Relaxed structures from a DFT study of the aqueous cleavage of the Si-H bond of Si(SiH3)(CH3)(OH)-H (a cluster model of silicon with carbon) by OH⁻; 3 further explicit waters

They can include metastable forms and fragments. Learned potentials proposed many of the starting structures.

The reactants' complex (1 C, 15 H, 5 O and 2 Si atoms, charge -1, singlet), relaxed in B3LYP-D4 in a continuum of water:
23
pbc="F F F"
C -0.444 -2.659 0.52
Si 0.156 -0.961 1.043
O 0.846 -0.132 -0.169
Si -1.677 0.263 1.902
H 1.108 -1.156 2.189
O 2.759 -1.239 -1.608
O -0.772 0.59 -2.124
O -0.796 3.153 -0.971
O 1.526 2.344 0.385
H 0.393 -3.265 0.135
H -1.204 -2.578 -0.275
H -0.895 -3.197 1.372
H 2.32 -1.573 -2.403
H -1.281 1.623 2.369
H -2.737 0.46 0.87
H -2.334 -0.411 3.062
H 2.021 -0.831 -1.06
H -1.589 0.081 -2.019
H -0.167 0.27 -1.383
H -0.914 2.296 -1.438
H 0.031 3.002 -0.461
H 2.336 2.541 -0.107
H 1.313 1.38 0.173

The products' complex (1 C, 15 H, 5 O and 2 Si atoms, charge -1, singlet), relaxed in B3LYP-D4 in a continuum of water:
23
pbc="F F F"
C -1.305 0.769 -2.091
Si 0.007 0.155 -0.912
O 1.396 0.052 -1.849
Si 0.439 1.789 0.752
H -4.029 1.184 0.792
O -0.356 -1.232 -0.185
O -2.103 -1.243 1.794
O 3.478 -0.966 -0.305
O 1.605 -2.296 1.149
H -1.475 0.034 -2.897
H -2.26 0.924 -1.563
H -1.012 1.725 -2.555
H 2.191 -0.291 -1.376
H 1.525 1.348 1.681
H 0.872 3.114 0.213
H -0.749 2.067 1.614
H -1.451 -1.217 1.027
H -3.356 1.537 0.84
H -2.682 -0.481 1.645
H 4.031 -1.613 -0.768
H 2.882 -1.505 0.279
H 0.811 -1.886 0.658
H 1.54 -1.968 2.058

An intermediate (1 C, 15 H, 5 O and 2 Si atoms, charge -1, singlet), relaxed in B3LYP-D4 in a continuum of water:
23
pbc="F F F"
C -0.271 1.244 -0.872
Si 0.479 0.298 0.59
O -1.025 0.515 1.668
Si 1.816 1.564 2.069
H 0.252 -1.16 0.813
O 1.979 -0.263 -0.364
O -1.782 -2.282 -1.743
O 0.997 -1.993 -2.133
O -2.905 -0.916 0.451
H -0.895 0.56 -1.473
H 0.503 1.655 -1.54
H -0.919 2.069 -0.537
H -1.314 1.436 1.755
H 3.013 2.19 1.426
H 2.364 0.719 3.177
H 1.09 2.681 2.752
H 2.453 0.459 -0.803
H -0.814 -2.126 -1.808
H -2.092 -1.781 -0.956
H 1.12 -1.613 -3.015
H 1.405 -1.325 -1.503
H -3.23 -1.561 1.097
H -2.225 -0.369 0.949

An intermediate (1 C, 15 H, 5 O and 2 Si atoms, charge -1, singlet), relaxed in B3LYP-D4 in a continuum of water:
23
pbc="F F F"
C 0.25 0.818 2.775
Si -0.076 0.79 0.951
O -1.102 -0.49 0.644
Si -1.113 2.758 0.169
H 1.161 -0.159 -2.171
O 1.354 0.578 0.155
O 0.321 -2.959 0.77
O 1.836 -2.491 -1.539
O -1.268 -0.676 -2.049
H 0.701 -0.135 3.099
H 0.941 1.636 3.034
H -0.687 0.969 3.335
H -1.313 -0.601 -0.322
H -1.392 2.67 -1.292
H -0.253 3.956 0.384
H -2.412 3.018 0.853
H 1.298 0.305 -0.828
H 0.857 -2.829 -0.045
H -0.227 -2.148 0.815
H 1.574 -1.561 -1.827
H 1.58 -3.058 -2.282
H -0.289 -0.457 -2.178
H -1.742 0.068 -2.452
